Relaxed surfaces of HfTi2Si6 (Cmcm)

Miller indices refer to the conventional cell with roughly a = 3.6 Å, b = 13.8 Å, c = 10.7 Å. A slab's termination, or an adsorbate's site, needn't be the most stable one. Unless it was free, the lattice is the bulk crystal's, which may come from another functional.

A (133) slab (8 Hf, 48 Si and 16 Ti atoms), relaxed in r2SCAN:
72
Lattice="8.7751 0 0 -2.2236 13.728 0 0 0 22.0816" pbc="T T F"
Si 3.762 11.517 7.23
Si -0.35 2.326 7.364
Si 1.793 6.9 7.436
Hf -1.074 6.934 7.636
Si 0.623 8.965 7.642
Si 2.648 13.582 7.647
Si 2.757 2.219 7.702
Si 7.235 4.297 7.689
Si 3.723 4.481 7.659
Si 4.835 6.943 7.685
Si 5.994 9.147 7.682
Si -1.58 11.361 7.705
Ti 1.098 11.507 7.749
Si -0.466 13.673 7.719
Ti 5.466 2.387 7.752
Hf 5.496 13.534 7.84
Ti 1.125 4.406 7.952
Ti 3.295 9.039 8.006
Si 6.049 0.675 9.697
Hf 5.476 5.136 9.702
Si 1.575 9.792 9.718
Si -0.484 5.207 9.757
Ti -1.102 9.715 9.828
Si 0.604 0.467 9.918
Ti 3.296 0.579 9.855
Si 1.657 2.761 9.917
Si 2.704 5.065 9.888
Si 3.838 7.371 9.935
Si 4.988 9.597 9.913
Si 6.108 11.904 9.933
Ti 7.755 2.666 10.005
Ti 1.141 7.275 10.031
Hf 3.333 11.821 9.973
Si 4.84 2.617 10.135
Si 7.034 7.25 10.116
Si 0.354 11.834 10.109
Si 1.751 12.592 11.947
Si 6.237 3.374 11.973
Si -0.443 7.958 11.966
Si 0.483 3.305 12.149
Hf 3.259 3.387 12.109
Si 2.753 7.838 12.147
Ti 5.45 7.934 12.05
Ti -1.164 12.542 12.077
Ti 5.519 0.901 12.227
Si 8.211 1.013 12.163
Si 1.603 5.611 12.169
Si 3.887 10.143 12.193
Si 4.934 12.448 12.164
Ti 7.693 5.494 12.254
Si 7.075 10.001 12.325
Si 2.766 0.806 12.384
Si 5.017 5.416 12.364
Hf 1.115 10.073 12.38
Ti 3.296 6.17 14.075
Ti 5.467 10.802 14.13
Hf 1.096 1.675 14.242
Ti 5.493 3.702 14.332
Ti 1.125 12.822 14.33
Si 7.058 1.536 14.363
Si 3.943 1.627 14.434
Si -0.604 3.847 14.376
Si 0.598 6.061 14.4
Si 5.969 6.243 14.439
Hf -1.109 8.274 14.446
Si 1.756 8.265 14.396
Si 2.868 10.727 14.422
Si -0.644 10.912 14.393
Si 3.834 12.989 14.38
Si 4.798 8.309 14.646
Si -1.834 12.883 14.718
Si 2.829 3.691 14.852

A (133) slab with F added as an adsorbate (1 F, 8 Hf, 48 Si and 16 Ti atoms), relaxed in r2SCAN with the first 36 atoms held:
73
Lattice="8.7751 0 0 -2.2236 13.728 0 0 0 22.0816" pbc="T T F"
Si 3.762 11.517 5.98
Si -0.35 2.326 6.114
Si 1.793 6.9 6.186
Si 7.235 4.297 6.439
Si 3.723 4.481 6.409
Hf -1.074 6.934 6.386
Si 4.835 6.943 6.435
Si 0.623 8.965 6.392
Si 5.994 9.147 6.432
Si 2.648 13.582 6.397
Si 2.757 2.219 6.452
Ti 5.466 2.387 6.502
Si -1.58 11.361 6.455
Ti 1.098 11.507 6.499
Si -0.466 13.673 6.469
Hf 5.496 13.534 6.59
Ti 1.125 4.406 6.702
Ti 3.295 9.039 6.756
Si 6.049 0.675 8.447
Hf 5.476 5.136 8.452
Si -0.484 5.207 8.507
Si 1.575 9.792 8.468
Ti 3.296 0.579 8.605
Si 2.704 5.065 8.638
Ti -1.102 9.715 8.578
Si 0.604 0.467 8.668
Si 1.657 2.761 8.667
Si 3.838 7.371 8.685
Si 4.988 9.597 8.663
Hf 3.333 11.821 8.723
Si 6.108 11.904 8.683
Ti 7.755 2.666 8.755
Ti 1.141 7.275 8.781
Si 4.84 2.617 8.885
Si 7.034 7.25 8.866
Si 0.354 11.834 8.859
Si 6.24 3.379 10.727
Si 1.75 12.589 10.7
Si -0.477 7.962 10.755
Ti 5.447 7.95 10.799
Ti -1.166 12.54 10.823
Si 8.211 1.009 10.91
Si 0.481 3.303 10.901
Hf 3.26 3.386 10.861
Si 1.606 5.612 10.884
Si 2.753 7.841 10.867
Si 3.884 10.151 10.936
Si 4.924 12.452 10.914
Ti 5.516 0.9 10.97
Ti 7.702 5.5 11.024
Si 2.764 0.803 11.138
Si 5.013 5.421 11.095
Si 7.045 10.002 11.081
Hf 1.109 10.065 11.13
Ti 3.295 6.164 12.825
Ti 5.45 10.819 12.874
Hf 1.097 1.677 12.996
Si 7.047 1.539 13.108
Ti 5.495 3.718 13.087
Si -0.602 3.825 13.135
Si 0.663 6.018 13.092
Si 5.921 6.297 13.128
Si 1.815 8.265 13.084
Si -0.665 10.935 13.077
Ti 1.122 12.82 13.086
Si 3.831 13.01 13.138
Si 3.955 1.626 13.18
Si 2.866 10.755 13.156
Si 4.696 8.364 13.352
Hf -1.066 8.278 13.489
Si -1.837 12.887 13.487
Si 2.837 3.685 13.612
F -0.855 8.293 15.377

A (133) slab with F added as an adsorbate (1 F, 8 Hf, 48 Si and 16 Ti atoms), relaxed in r2SCAN with the first 36 atoms held:
73
Lattice="8.7751 0 0 -2.2236 13.728 0 0 0 22.0816" pbc="T T F"
Si 3.762 11.517 5.98
Si -0.35 2.326 6.114
Si 1.793 6.9 6.186
Si 7.235 4.297 6.439
Si 3.723 4.481 6.409
Hf -1.074 6.934 6.386
Si 4.835 6.943 6.435
Si 0.623 8.965 6.392
Si 5.994 9.147 6.432
Si 2.648 13.582 6.397
Si 2.757 2.219 6.452
Ti 5.466 2.387 6.502
Si -1.58 11.361 6.455
Ti 1.098 11.507 6.499
Si -0.466 13.673 6.469
Hf 5.496 13.534 6.59
Ti 1.125 4.406 6.702
Ti 3.295 9.039 6.756
Si 6.049 0.675 8.447
Hf 5.476 5.136 8.452
Si -0.484 5.207 8.507
Si 1.575 9.792 8.468
Ti 3.296 0.579 8.605
Si 2.704 5.065 8.638
Ti -1.102 9.715 8.578
Si 0.604 0.467 8.668
Si 1.657 2.761 8.667
Si 3.838 7.371 8.685
Si 4.988 9.597 8.663
Hf 3.333 11.821 8.723
Si 6.108 11.904 8.683
Ti 7.755 2.666 8.755
Ti 1.141 7.275 8.781
Si 4.84 2.617 8.885
Si 7.034 7.25 8.866
Si 0.354 11.834 8.859
Si 6.235 3.376 10.723
Si -0.441 7.961 10.716
Si 1.727 12.597 10.728
Ti 5.458 7.93 10.802
Ti -1.162 12.57 10.837
Si 8.208 1.029 10.898
Si 0.481 3.314 10.9
Hf 3.26 3.393 10.853
Si 1.605 5.613 10.917
Si 2.757 7.835 10.893
Si 3.894 10.133 10.908
Si 4.935 12.453 10.878
Ti 5.518 0.893 10.986
Ti 7.697 5.494 10.998
Si 2.738 0.811 11.139
Si 5.024 5.416 11.123
Si 7.076 10.012 11.051
Hf 1.122 10.071 11.147
Ti 3.305 6.18 12.826
Ti 5.476 10.788 12.865
Hf 1.076 1.682 12.989
Si 7.064 1.553 13.104
Si 3.908 1.687 13.106
Ti 5.504 3.709 13.093
Si -0.593 3.87 13.147
Si 0.584 6.067 13.15
Si 1.773 8.256 13.148
Si 2.942 10.653 13.116
Si -0.7 10.983 13.052
Si 3.929 12.961 13.066
Si 6.007 6.24 13.191
Hf -1.1 8.309 13.195
Si 4.826 8.301 13.411
Ti 1.206 12.811 13.353
Si -2.04 12.951 13.432
Si 2.806 3.716 13.605
F 1.21 12.731 15.138

A (010) slab with F added as an adsorbate (1 F, 8 Hf, 48 Si and 16 Ti atoms), relaxed in r2SCAN with the first 36 atoms held:
73
Lattice="7.1485 0 0 0 10.789 0 0 0 27.3642" pbc="T T F"
Si 0 6.177 6.395
Si 3.574 6.177 6.395
Si 0 10.006 6.395
Si 3.574 10.006 6.395
Si 0 2.697 6.506
Si 3.574 2.697 6.506
Hf 1.787 8.092 6.88
Hf 5.361 8.092 6.88
Ti 1.787 0.927 6.985
Ti 5.361 0.927 6.985
Ti 1.787 4.468 6.985
Ti 5.361 4.468 6.985
Si 0 0.879 8.94
Si 3.574 0.879 8.94
Si 1.787 2.697 8.926
Si 5.361 2.697 8.926
Si 0 4.515 8.94
Si 3.574 4.515 8.94
Si 1.787 6.282 8.975
Si 5.361 6.282 8.975
Si 0 8.092 8.99
Si 3.574 8.092 8.99
Si 1.787 9.902 8.975
Si 5.361 9.902 8.975
Hf 0 2.697 11.018
Hf 3.574 2.697 11.018
Ti 0 6.292 10.984
Ti 3.574 6.292 10.984
Ti 0 9.892 10.984
Ti 3.574 9.892 10.984
Si 1.787 8.092 11.586
Si 5.361 8.092 11.586
Si 1.787 0.869 11.667
Si 5.361 0.869 11.667
Si 1.787 4.525 11.667
Si 5.361 4.525 11.667
Si 1.79 6.264 13.198
Si 5.358 6.264 13.198
Si 1.783 9.92 13.195
Si 5.365 9.92 13.195
Si 1.789 2.697 13.279
Si 5.36 2.697 13.279
Hf 0 8.088 13.84
Hf 3.574 8.097 13.836
Ti 0 0.899 13.87
Ti 3.574 0.893 13.866
Ti 0 4.498 13.858
Ti 3.574 4.497 13.872
Si 1.788 0.895 15.885
Si 5.361 0.895 15.885
Si 0 2.705 15.875
Si 3.574 2.697 15.867
Si 1.785 4.509 15.891
Si 5.363 4.509 15.891
Si 0 6.272 15.929
Si 3.574 6.276 15.919
Si 1.788 8.086 15.934
Si 5.36 8.086 15.934
Si 0 9.91 15.915
Si 3.574 9.912 15.914
Ti 1.789 6.312 17.873
Ti 5.359 6.312 17.873
Ti 1.781 9.862 17.871
Ti 5.368 9.862 17.871
Hf 1.779 2.705 17.973
Hf 5.37 2.705 17.973
Si 0 8.054 18.346
Si 3.574 8.081 18.303
Si 3.574 0.793 18.404
Si 0 0.795 18.458
Si 3.574 4.605 18.482
Si 0 4.622 18.943
F 0 4.716 20.568

A (010) slab with F added as an adsorbate (1 F, 8 Hf, 48 Si and 16 Ti atoms), relaxed in r2SCAN with the first 36 atoms held:
73
Lattice="7.1485 0 0 0 10.789 0 0 0 27.3642" pbc="T T F"
Si 0 6.177 6.395
Si 3.574 6.177 6.395
Si 0 10.006 6.395
Si 3.574 10.006 6.395
Si 0 2.697 6.506
Si 3.574 2.697 6.506
Hf 1.787 8.092 6.88
Hf 5.361 8.092 6.88
Ti 1.787 0.927 6.985
Ti 5.361 0.927 6.985
Ti 1.787 4.468 6.985
Ti 5.361 4.468 6.985
Si 0 0.879 8.94
Si 3.574 0.879 8.94
Si 1.787 2.697 8.926
Si 5.361 2.697 8.926
Si 0 4.515 8.94
Si 3.574 4.515 8.94
Si 1.787 6.282 8.975
Si 5.361 6.282 8.975
Si 0 8.092 8.99
Si 3.574 8.092 8.99
Si 1.787 9.902 8.975
Si 5.361 9.902 8.975
Hf 0 2.697 11.018
Hf 3.574 2.697 11.018
Ti 0 6.292 10.984
Ti 3.574 6.292 10.984
Ti 0 9.892 10.984
Ti 3.574 9.892 10.984
Si 1.787 8.092 11.586
Si 5.361 8.092 11.586
Si 1.787 0.869 11.667
Si 5.361 0.869 11.667
Si 1.787 4.525 11.667
Si 5.361 4.525 11.667
Si 1.787 6.26 13.199
Si 5.361 6.26 13.196
Si 1.787 9.923 13.199
Si 5.361 9.923 13.196
Si 1.787 2.697 13.269
Si 5.361 2.697 13.289
Hf 0.001 8.092 13.828
Hf 3.573 8.092 13.828
Ti 0.005 0.901 13.879
Ti 3.569 0.901 13.879
Ti 0.005 4.493 13.879
Ti 3.569 4.493 13.879
Si 1.787 0.902 15.91
Si 5.361 0.888 15.885
Si 0.01 2.697 15.899
Si 3.565 2.697 15.899
Si 1.787 4.492 15.91
Si 5.361 4.506 15.885
Si 0.002 6.273 15.91
Si 3.572 6.273 15.91
Si 1.787 8.092 15.928
Si 5.361 8.092 15.913
Si 0.002 9.91 15.91
Si 3.572 9.91 15.91
Ti 1.787 6.327 17.87
Ti 5.361 6.344 17.85
Ti 5.361 9.839 17.85
Ti 1.787 9.856 17.87
Hf 5.361 2.697 17.969
Hf 1.787 2.697 18.258
Si 0 8.092 18.337
Si 3.574 8.092 18.337
Si 3.603 0.752 18.412
Si 7.12 0.752 18.412
Si 3.603 4.642 18.412
Si 7.12 4.642 18.412
F 1.787 2.697 20.204

A (010) slab (8 Hf, 48 Si and 16 Ti atoms), relaxed in r2SCAN with the first 36 atoms held:
72
Lattice="7.1485 0 0 0 10.789 0 0 0 27.3642" pbc="T T F"
Si 0 6.177 6.395
Si 3.574 6.177 6.395
Si 0 10.006 6.395
Si 3.574 10.006 6.395
Si 0 2.697 6.506
Si 3.574 2.697 6.506
Hf 1.787 8.092 6.88
Hf 5.361 8.092 6.88
Ti 1.787 0.927 6.985
Ti 5.361 0.927 6.985
Ti 1.787 4.468 6.985
Ti 5.361 4.468 6.985
Si 0 0.879 8.94
Si 3.574 0.879 8.94
Si 1.787 2.697 8.926
Si 5.361 2.697 8.926
Si 0 4.515 8.94
Si 3.574 4.515 8.94
Si 1.787 6.282 8.975
Si 5.361 6.282 8.975
Si 0 8.092 8.99
Si 3.574 8.092 8.99
Si 1.787 9.902 8.975
Si 5.361 9.902 8.975
Hf 0 2.697 11.018
Hf 3.574 2.697 11.018
Ti 0 6.292 10.984
Ti 3.574 6.292 10.984
Ti 0 9.892 10.984
Ti 3.574 9.892 10.984
Si 1.787 8.092 11.586
Si 5.361 8.092 11.586
Si 1.787 0.869 11.667
Si 5.361 0.869 11.667
Si 1.787 4.525 11.667
Si 5.361 4.525 11.667
Si 1.787 6.263 13.196
Si 5.361 6.263 13.196
Si 1.787 9.92 13.196
Si 5.361 9.92 13.196
Si 1.787 2.697 13.277
Si 5.361 2.697 13.277
Hf 0 8.092 13.841
Hf 3.574 8.092 13.84
Ti 0 0.897 13.873
Ti 3.574 0.897 13.873
Ti 0 4.497 13.873
Ti 3.574 4.498 13.874
Si 1.787 0.887 15.885
Si 5.361 0.887 15.885
Si 0 2.695 15.866
Si 3.574 2.696 15.868
Si 1.786 4.505 15.886
Si 5.362 4.505 15.886
Si 0 6.269 15.916
Si 3.574 6.272 15.916
Si 1.787 8.09 15.934
Si 5.361 8.09 15.934
Si 0 9.91 15.917
Si 3.574 9.908 15.917
Ti 1.788 6.317 17.872
Ti 5.361 6.317 17.872
Ti 1.789 9.859 17.872
Ti 5.36 9.859 17.872
Hf 1.787 2.694 17.977
Hf 5.362 2.694 17.977
Si 0 8.088 18.34
Si 3.574 8.088 18.346
Si 0 0.782 18.453
Si 3.574 0.781 18.458
Si 0 4.606 18.453
Si 3.574 4.608 18.455
